Relaxed structures: amorphous Si39Ge21Te40

A learned potential made each cell by melting and quenching, and DFT then relaxed it at 0 K.

A cell of the glass, with its volume free (21 Ge, 39 Si and 40 Te atoms), relaxed in r2SCAN+rVV10:
100
Lattice="14.1674 0 0 0 14.1674 0 0 0 14.1674" pbc="T T T"
Te 9.169 2.876 0.013
Ge 12.886 3.94 0.173
Si 6.999 9.153 0.229
Ge 3.194 10.876 0.426
Te 0.033 13.495 0.472
Si 11.474 10.73 0.739
Te 9.578 12.459 0.706
Ge 2.884 13.393 0.943
Te 3.332 5.985 1.01
Te 9.062 7.614 1.061
Te 0.977 9.631 1.267
Te 6.003 13.572 1.311
Ge 5.169 9.91 1.692
Ge 2.585 1.971 1.837
Ge 11.866 5.622 1.834
Te 6.041 3.491 2.281
Si 9.755 2.452 2.434
Ge 4.328 7.809 2.536
Te 12.039 1.406 2.778
Ge 3.505 4.063 2.782
Te 11.98 9.578 2.968
Si 6.113 1.148 3.164
Ge 14.138 11.494 3.324
Te 13.915 5.866 3.54
Te 8.225 10.247 3.563
Ge 5.68 11.524 3.611
Te 2.792 12.315 3.609
Te 8.532 0.701 3.746
Te 9.888 4.508 3.909
Te 1.107 1.553 4.104
Te 6.298 6.658 4.132
Te 2.579 8.244 4.44
Ge 10.487 11.401 4.533
Si 11.705 2.895 4.826
Si 2.852 0.041 5.244
Si 3.316 4.374 5.185
Ge 5.115 0.795 5.357
Si 7.551 8.6 5.371
Si 13.38 4.383 5.479
Si 4.074 6.555 5.548
Ge 0.576 10.693 5.712
Si 1.291 3.406 5.94
Si 4.844 10.95 5.933
Te 9.631 7.457 6.15
Ge 4.939 3.063 6.384
Si 10.733 9.775 6.416
Te 13.667 13.048 6.378
Te 8.459 12.82 6.699
Si 5.841 12.992 6.687
Te 10.901 1.505 6.763
Ge 7.087 4.194 6.953
Te 13.09 8.995 6.992
Si 2.717 10.615 7.013
Si 6.187 9.43 7.087
Si 1.691 13.936 7.274
Te 12.252 5.319 7.538
Ge 4.759 7.582 7.58
Si 1.568 2.041 7.904
Si 9.424 10.861 8.092
Te 2.454 8.462 8.389
Te 7.551 2.122 8.544
Si 3.773 2.628 8.451
Si 12.049 2.937 8.505
Si 2.791 12.316 8.641
Si 5.03 13.203 8.868
Te 5.995 5.77 9.031
Si 7.456 9.981 8.994
Si 5.342 1.276 9.538
Si 14.041 2.252 9.52
Te 3.487 4.748 9.785
Te 9.545 6.584 9.859
Si 6.63 11.961 10.083
Ge 10.25 11.626 10.278
Te 12.723 12.652 10.285
Te 10.627 2.554 10.607
Te 0.148 4.52 10.678
Si 8.074 8.495 10.743
Te 13.232 8.666 10.716
Te 8.556 13.555 10.727
Ge 2.101 11.602 10.894
Te 2.149 0.068 11.324
Ge 13.699 0.873 11.642
Si 14.015 10.906 11.651
Te 4.031 8.02 11.798
Si 9.401 10.008 11.916
Te 5.834 1.769 11.965
Si 12.155 4.07 11.978
Si 10.732 5.93 12.012
Si 3.804 10.496 12.327
Ge 5.847 11.789 12.316
Si 6.478 7.898 12.43
Si 12.166 7.601 12.75
Te 6.69 5.408 12.85
Ge 4.601 13.906 13.105
Si 7.948 11.045 13.406
Si 10.609 9.017 13.647
Si 9.077 5.447 13.66
Te 1.153 2.918 13.968
Si 13.635 11.182 13.992
Te 13.94 6.483 14.101

A cell of the glass, with its volume free (21 Ge, 39 Si and 40 Te atoms), relaxed in r2SCAN+rVV10:
100
Lattice="14.0855 0 0 0 14.0855 0 0 0 14.0855" pbc="T T T"
Te 5.672 2.551 0.02
Ge 12.055 7.909 0.023
Ge 3.336 1.283 0.057
Ge 1.617 3.312 0.082
Te 8.874 12.909 0.36
Ge 13.095 3.115 0.558
Te 0.578 8.64 0.826
Ge 8.184 10.447 0.865
Ge 3.143 10.977 0.96
Te 9.119 2.306 1.119
Si 10.38 9.312 1.061
Te 14.068 0.374 1.335
Ge 2.925 5.163 1.266
Te 4.34 13.315 1.472
Te 12.389 5.76 1.645
Ge 11.864 11.145 1.653
Ge 11.607 1.461 2.002
Si 0.835 6.332 2.103
Te 6.516 5.671 2.246
Ge 10.615 13.211 2.277
Si 9.082 6.013 2.465
Si 13.751 10.174 2.775
Si 9.654 8.259 3.025
Te 1.461 11.953 3.029
Te 3.889 8.455 3.163
Si 8.053 1.567 3.341
Te 5.544 1.833 3.407
Te 7.656 9.764 3.368
Te 2.169 3.346 3.616
Si 10.133 4.487 4.062
Ge 11.676 2.533 4.18
Te 8.898 13.392 4.276
Si 6.196 4.264 4.381
Si 0.774 6.854 4.436
Ge 3.126 10.618 4.555
Ge 13.4 8.787 4.678
Si 13.923 3.205 4.89
Si 8.334 3.271 4.914
Si 11.083 8.138 4.859
Te 4.592 12.751 4.923
Si 3.076 6.928 5.024
Te 12.79 13.029 5.068
Si 3.904 4.702 5.178
Si 11.225 5.917 5.562
Si 13.522 5.375 5.678
Te 7.184 6.517 5.733
Ge 10.81 0.719 5.842
Te 0.573 1.498 6.597
Te 10.042 9.66 6.599
Si 2.191 10.031 6.692
Ge 13.922 9.805 6.845
Si 3.555 8.215 6.916
Te 5.833 9.376 6.89
Si 8.517 2.969 7.232
Ge 5.053 11.894 7.343
Si 13.318 12.063 7.328
Te 4.477 1.566 7.458
Si 3.688 3.983 7.48
Si 8.124 5.278 7.692
Ge 10.399 6.011 7.806
Si 13.981 5.047 7.946
Si 1.458 3.351 8.067
Si 6.891 1.502 8.212
Te 7.254 13.027 8.292
Te 10.814 2.37 8.392
Si 10.881 8.215 8.51
Si 2.987 11.284 8.48
Te 11.179 12.553 8.553
Si 13.216 8.548 8.787
Te 1.112 12.937 8.856
Si 11.893 4.602 8.975
Si 3.044 7.426 9.03
Si 0.725 6.832 9.182
Ge 4.461 5.463 9.287
Si 6.87 5.78 9.563
Te 0.744 2.231 10.235
Te 7.231 8.123 10.405
Te 3.398 9.554 10.403
Si 7.054 2.044 10.463
Si 9.744 8.383 10.579
Si 11.677 11.499 10.781
Te 13.549 9.822 10.937
Te 8.047 4.252 11.21
Si 12.088 5.056 11.288
Si 3.925 4.48 11.38
Te 8.488 0.334 11.468
Si 5.09 2.431 11.627
Te 9.46 10.669 11.608
Te 3.699 0.271 11.684
Te 0.393 6.124 11.708
Si 1.728 3.884 11.811
Te 12.295 13.553 12.035
Ge 10.833 6.9 12.212
Te 11.612 2.909 12.45
Te 4.126 6.4 12.99
Te 1.553 11.742 13.008
Ge 6.188 13.415 13.243
Te 6.131 10.446 13.347
Te 8.891 6.299 13.945
Ge 13.336 12.355 14.057

A cell of the glass, with its volume free (21 Ge, 39 Si and 40 Te atoms), relaxed in r2SCAN+rVV10:
100
Lattice="14.2735 0 0 0 14.2735 0 0 0 14.2735" pbc="T T T"
Te 10.327 10.043 0.111
Te 10.641 14.048 0.14
Te 8.558 2.555 0.33
Si 12.938 13.024 0.256
Te 0.179 0.705 0.707
Te 5.892 8.577 0.664
Te 13.245 4.426 1.163
Te 9.612 6.447 1.277
Ge 7.104 0.34 1.679
Ge 3.552 9.354 1.696
Ge 13.317 8.158 1.98
Te 4.246 0.927 2.138
Si 8.658 4.293 2.199
Si 11.708 9.926 2.211
Si 11.921 6.235 2.355
Te 3.049 6.834 2.592
Te 13.045 12.021 2.592
Te 6.18 4.304 2.874
Te 6.947 11.984 3.353
Te 2.84 13.067 3.381
Te 5.648 9.511 3.543
Si 0.932 7.716 3.568
Te 10.259 1.11 3.896
Te 9.93 9.304 3.908
Te 1.002 3.786 4.061
Ge 9.525 3.535 4.373
Si 12.122 6.215 4.708
Si 0.129 6.024 5.02
Te 1.612 9.602 5.106
Ge 7.261 3.843 5.236
Si 11.889 8.482 5.318
Ge 13.363 10.466 5.338
Te 13.873 14.194 5.39
Si 3.811 13.73 5.631
Te 4.095 2.131 5.667
Ge 6.108 12.882 5.729
Te 10.381 12.247 5.847
Si 0.268 2.304 5.961
Si 11.018 4.585 5.976
Te 7.205 6.357 5.98
Si 9.986 0.37 6.3
Te 3.297 6.063 6.849
Ge 7.613 0.294 6.91
Si 6.363 2.417 6.977
Si 12.643 3.161 6.974
Ge 7.918 9.537 7.071
Te 5.528 10.832 7.194
Si 0.775 6.206 7.315
Si 2.143 1.926 7.361
Te 10.69 8.087 7.505
Ge 2.326 13.821 7.647
Ge 13.364 11.117 7.771
Si 14.207 13.384 7.796
Si 11.369 1.438 7.925
Si 10.048 5.039 8.134
Ge 9.346 11.339 8.112
Si 7.866 5.905 8.388
Si 13.718 4.577 8.508
Ge 6.295 4.035 8.835
Si 0.442 7.905 8.945
Si 4.075 4.937 8.954
Te 1.277 10.243 9.003
Te 9.554 2.716 9.137
Si 7.668 8.171 9.14
Te 7.904 13.29 9.189
Si 11.442 11.139 9.323
Si 12.84 0.274 9.376
Ge 2.681 3.057 9.366
Si 12.421 7.82 9.388
Si 11.866 5.61 9.512
Te 4.14 13.51 9.517
Te 5.358 8.748 10.12
Si 0.541 3.57 10.298
Si 3.989 1.507 10.598
Ge 3.967 6.526 10.735
Si 11.369 9.326 10.777
Si 11.927 12.873 10.782
Te 6.412 2.267 10.907
Si 13.603 1.747 11.024
Ge 1.598 7.082 10.958
Te 8.986 8.628 11.292
Ge 1.326 12.473 11.589
Te 9.688 13.516 11.769
Si 0.927 5.046 12.05
Te 11.245 5.172 11.962
Ge 0.812 0.502 12.436
Te 7.427 5.645 12.465
Si 13.368 11.939 12.473
Te 11.691 2.383 12.594
Ge 5.371 7.248 12.617
Ge 2.949 1.598 12.71
Si 12.35 9.819 12.848
Te 1.785 8.597 13.108
Si 13.376 5.804 13.338
Ge 6.143 3.52 13.459
Te 2.872 4.151 13.496
Te 6.445 13.757 13.47
Te 2.847 12.007 13.791
Si 13.688 8.121 13.863
Si 4.046 14.192 14.047

A cell of the glass, with its volume free (21 Ge, 39 Si and 40 Te atoms), relaxed in r2SCAN+rVV10:
100
Lattice="14.1121 0 0 0 14.1121 0 0 0 14.1121" pbc="T T T"
Ge 9.824 7.708 0.041
Si 7.485 8.252 0.056
Si 7.499 0.083 0.27
Si 8.444 12.063 0.302
Si 8.095 4.021 0.735
Si 1.978 13.014 0.731
Si 11.169 1.855 0.758
Te 1.71 3.773 0.752
Si 2.927 6.007 0.779
Te 14.088 11.54 0.995
Te 3.844 11.218 1.167
Si 9.722 5.632 1.267
Te 11.229 9.429 1.39
Si 5.099 5.631 1.563
Te 11.777 4.211 1.949
Te 1.427 7.644 2.021
Si 4.381 1.679 2.089
Si 6.636 7.404 2.135
Te 11.42 13.888 2.159
Si 6.239 0.255 2.325
Te 2.138 0.484 2.69
Te 8.209 11.107 2.696
Si 7.485 3.522 3
Si 5.143 3.774 2.982
Ge 8.729 6.768 3.238
Ge 5.102 8.495 3.572
Si 6.195 12.427 3.642
Si 7.805 1.352 3.734
Ge 10.362 8.591 3.7
Si 9.906 0.341 4.086
Si 4.755 10.702 4.227
Te 12.762 7.696 4.371
Ge 2.762 7.892 4.432
Si 8.778 4.772 4.515
Ge 11.123 4.295 4.651
Te 1.634 4.292 4.822
Te 2.376 10.556 4.943
Si 4.103 3.942 5.019
Te 12.831 10.973 5.004
Si 11.161 1.953 5.238
Te 13.599 1.368 5.305
Si 10.377 10.316 5.417
Si 9.462 12.541 5.484
Te 6.343 9.372 5.783
Si 6.985 1.387 5.981
Te 3.564 13.863 5.998
Si 4.679 1.929 6.13
Te 6.967 12.896 6.18
Ge 12.977 13.189 6.407
Te 4.686 5.887 6.531
Ge 1.951 6.392 6.506
Si 12.411 7.644 6.899
Te 8.266 4.922 6.999
Te 12.773 5.117 7.013
Te 10.062 8.673 7.389
Ge 10.518 1.737 7.524
Si 8.257 2.466 7.697
Te 10.606 13.15 7.741
Te 4.121 3.096 8.289
Te 0.482 13.426 8.432
Te 13.871 8.864 8.567
Ge 2.09 11.117 8.894
Te 0.83 4.901 8.975
Ge 6.841 8.45 8.972
Te 12.303 2.399 9.239
Te 4.42 12.75 9.371
Te 4.186 8.687 9.577
Si 3.966 1.144 9.834
Si 7.909 2.169 10.025
Ge 10.693 6.206 10.089
Ge 13.395 6.689 10.142
Ge 12.923 12.254 10.203
Te 8.057 13.708 10.23
Te 7.488 6.231 10.388
Ge 10.28 10.72 10.795
Te 7.567 10.391 10.86
Te 1.721 1.382 10.988
Te 3.482 5.114 11.025
Ge 11.569 0.611 11.19
Ge 5.81 1.959 11.172
Te 1.068 11.313 11.404
Si 9.747 2.339 11.553
Te 11.033 8.292 11.893
Si 4.591 12.695 11.943
Si 4.416 8.396 12.083
Te 10.806 4.568 12.2
Si 6.471 14.05 12.261
Si 4.84 3.584 12.542
Si 6.381 6.989 12.531
Te 0.267 7.324 12.615
Si 2.755 6.845 12.718
Ge 2.858 0.042 12.914
Si 4.834 10.602 13.013
Te 10.564 12.192 13.058
Te 13.065 1.491 13.275
Si 7.113 10.419 13.391
Si 6.211 4.979 13.752
Ge 8.964 1.991 13.865
Ge 3.64 2.154 13.998
Ge 1.6 9.628 14.025

A cell of the glass, with its volume free (21 Ge, 39 Si and 40 Te atoms), relaxed in r2SCAN+rVV10:
100
Lattice="14.3096 0 0 0 14.3096 0 0 0 14.3096" pbc="T T T"
Ge 10.481 5.488 0.067
Si 3.603 6.453 0.322
Te 12.512 2.487 0.414
Te 7.436 9.226 0.846
Ge 3.689 10.427 0.869
Te 11.557 7.661 0.987
Te 1.243 6.571 1.202
Te 9.708 0.025 1.406
Ge 5.775 0.214 1.492
Si 6.888 2.389 1.499
Si 7.339 6.793 1.6
Si 10.758 3.731 1.739
Te 13.846 10.756 1.83
Si 3.441 0.6 1.871
Si 5.151 6.029 2.022
Te 2.843 3.021 2.243
Ge 7.178 12.55 2.303
Ge 5.603 10.573 2.423
Si 9.024 2.233 2.518
Ge 5.287 3.746 2.643
Ge 1.971 10.216 2.632
Te 14.281 0.382 2.956
Si 1.949 7.868 3.248
Te 10.127 10.82 3.188
Si 11.122 6.938 3.363
Ge 8.689 6.944 3.612
Te 12.022 4.598 3.747
Si 4.124 7.117 3.822
Ge 2.354 14.028 3.768
Ge 12.57 10.547 4.111
Si 5.47 8.94 4.3
Si 2.681 11.774 4.356
Si 12.526 8.21 4.818
Ge 6.946 12.551 4.8
Ge 9.313 2.168 4.978
Ge 5.618 3.92 5.046
Si 7.664 8.613 5.041
Te 11.004 14.258 4.957
Te 8.126 4.803 5.086
Te 0.454 7.036 5.128
Si 8.685 10.737 5.309
Ge 13.648 0.211 5.425
Si 4.715 11.905 5.586
Ge 7.401 0.537 5.664
Ge 3.05 0.935 5.818
Te 3.841 5.63 5.846
Ge 13.354 12.088 5.905
Si 5.332 1.807 6.25
Te 1.317 10.91 6.318
Te 4.567 9.598 6.583
Te 0.833 1.908 6.866
Si 11.648 8.265 7.015
Te 7.626 7.401 7.277
Ge 10.134 10.21 7.273
Te 3.909 13.354 7.49
Si 10.729 14.108 7.496
Si 11.746 12.003 7.723
Te 11.197 5.936 8.035
Te 8.327 14.19 8.08
Te 13.678 9.062 8.283
Si 5.403 2.344 8.569
Te 11.89 1.691 8.782
Te 7.42 3.889 8.839
Si 8.533 9.209 8.788
Te 3.176 3.421 9.2
Te 6.686 10.79 9.431
Te 4.695 7.086 9.579
Te 0.641 5.803 9.768
Te 13.074 11.912 9.826
Te 5.684 0.363 10.122
Si 12.933 0.087 10.436
Si 13.431 7.74 10.414
Si 11.286 6.782 10.469
Te 1.161 0.008 10.551
Ge 6.231 5.27 10.696
Si 9.329 8.095 10.752
Si 2.7 6.605 10.998
Si 2.489 2.01 11.283
Te 3.265 11.203 11.266
Si 7.267 10.663 11.855
Ge 7.572 6.915 11.998
Ge 2.363 8.799 12.007
Si 4.642 1.482 12.077
Te 8.772 2.308 12.202
Te 11.845 4.941 12.167
Te 9.759 10.117 12.178
Si 5.293 3.773 12.369
Te 11.519 13.701 12.397
Te 14.104 9 12.489
Si 3.35 5.075 12.76
Te 1.349 3.536 12.914
Si 6.214 8.793 12.888
Te 7.586 12.933 12.866
Si 5.326 13.925 13.518
Si 3.617 12.275 13.589
Si 10.543 1.288 13.714
Si 3.997 8.565 13.736
Si 7.188 3.58 13.783
Si 8.162 5.703 13.999
Te 1.911 14.026 14.299

A cell of the glass, with its volume free (21 Ge, 39 Si and 40 Te atoms), relaxed in r2SCAN+rVV10:
100
Lattice="14.1773 0 0 0 14.1773 0 0 0 14.1773" pbc="T T T"
Si 8.78 10.009 0.006
Si 13.454 4.034 0.49
Ge 9.845 5.194 0.6
Ge 4.831 3.739 0.666
Te 12.24 6.246 0.738
Te 6.628 1.831 0.753
Si 6.017 5.931 0.887
Si 3.49 13.371 1.014
Ge 1.763 0.902 1.446
Te 1.857 7.037 1.446
Te 10.465 8.962 1.628
Si 7.2 10.745 1.564
Si 5.099 9.687 1.742
Te 12.155 2.286 1.788
Te 2.904 11.015 1.838
Ge 1.131 4.542 1.872
Si 2.919 3.01 1.954
Si 5.382 0.14 2.152
Te 13.091 12.442 2.231
Te 9.489 14.012 2.733
Si 13.886 0.655 2.752
Ge 7.136 12.766 2.797
Te 9.168 4.717 3.149
Si 6.942 5.936 3.09
Ge 8.55 9.635 3.254
Si 5.183 8.8 3.918
Si 1.727 6.96 3.978
Si 11.271 12.441 4.003
Si 3.821 3.224 4.134
Si 4.62 1.012 4.224
Ge 8.276 2.042 4.188
Si 0.641 4.868 4.224
Si 7.298 7.944 4.34
Si 5.28 5.029 4.456
Te 2.582 13.787 4.733
Te 12.399 5.152 4.801
Si 3.926 6.988 4.752
Si 9.981 10.631 4.854
Te 0.764 9.003 5.042
Si 13.57 1.043 5.082
Si 6.866 12.378 5.165
Te 4.775 10.838 5.492
Si 2.034 3.631 5.683
Te 11.116 8.549 5.702
Ge 12.181 2.828 5.935
Te 6.269 0.481 6.107
Si 1.423 1.396 6.142
Te 12.489 13.211 6.095
Te 9.789 1.973 6.404
Te 6.45 4.147 6.562
Si 7.391 8.139 6.688
Te 8.77 11.834 6.767
Si 3.904 6.904 7.069
Te 0.282 7.377 7.399
Ge 2.075 5.398 7.492
Si 6.119 6.43 7.547
Si 9.502 8.089 7.705
Ge 6.158 10.054 7.767
Te 9.972 5.611 8.05
Te 12.688 10.461 8.166
Si 1.791 0.751 8.361
Te 13.208 3.484 8.389
Te 3.552 8.973 8.477
Te 2.067 12.464 8.629
Te 3.993 1.891 9.003
Ge 10.098 2.271 9.41
Si 0.008 1.485 9.638
Ge 9.613 9.721 9.611
Si 14.003 11.874 9.765
Te 6.954 13.033 9.782
Te 10.445 13.758 9.762
Ge 13.287 8.451 9.936
Si 2.215 5.401 9.956
Te 6.476 6.665 10.088
Te 7.45 2.565 10.326
Si 12.885 13.872 10.406
Ge 3.872 7.193 10.463
Ge 10.386 5.615 10.619
Ge 5.398 10.999 10.708
Si 2.938 3.336 10.766
Ge 7.33 9.231 10.758
Ge 11.593 3.51 11.216
Te 10.877 8.104 11.373
Si 1.001 2.369 11.547
Ge 8.408 4.566 11.748
Te 0.479 6.163 11.677
Te 0.223 10.266 11.652
Te 4.586 4.38 12.343
Ge 7.996 13.522 12.262
Si 13.685 3.901 12.357
Te 3.511 8.669 12.585
Te 9.957 11.648 12.737
Te 3.318 13.564 12.689
Te 12.874 13.94 12.936
Si 7.502 8.369 13.066
Ge 1.116 0.713 13.219
Te 9.945 2.953 13.336
Te 6.037 11.832 13.287
Si 7.887 6.076 13.601
Si 5.405 8.104 14.173
